Relaxed surfaces of BaCuGa (P213)

Miller indices refer to the conventional cell with roughly a = 6.7 Å. A slab's termination, or an adsorbate's site, needn't be the most stable one. Unless it was free, the lattice is the bulk crystal's, which may come from another functional.

A (110) slab with N added as an adsorbate (Ba8Cu8Ga8N), relaxed in RPBE with the first 16 atoms held:
25
Lattice="6.9144 0 0 0 9.7785 0 0 0 25.2116" pbc="T T F"
Ba 4.115 7.074 6.845
Ba 2.683 1.461 7.591
Ga 0.76 8.277 7.622
Cu 4.65 3.926 8.19
Cu 5.806 9.602 8.454
Ga 6.334 2.22 8.639
Ga 2.629 4.905 9.159
Cu 2.324 7.372 9.305
Ba 6.271 5.931 10.12
Ga 4.129 8.852 10.094
Cu 1.091 3.225 10.161
Ba 0.692 9.763 11.225
Ba 4.15 2.46 11.487
Ga 0.671 3.371 12.617
Ba 2.814 6.293 12.592
Cu 4.548 8.998 12.551
Cu 5.782 4.813 13.405
Ga 5.93 7.3 13.724
Ga 3.016 0.398 13.997
Cu 2.291 2.686 14.281
Cu 1.583 8.419 14.665
Ga 4.196 3.93 15.068
Ba 6.142 0.583 15.383
N 6.891 7.751 15.355
Ba 0.413 5.381 16.085
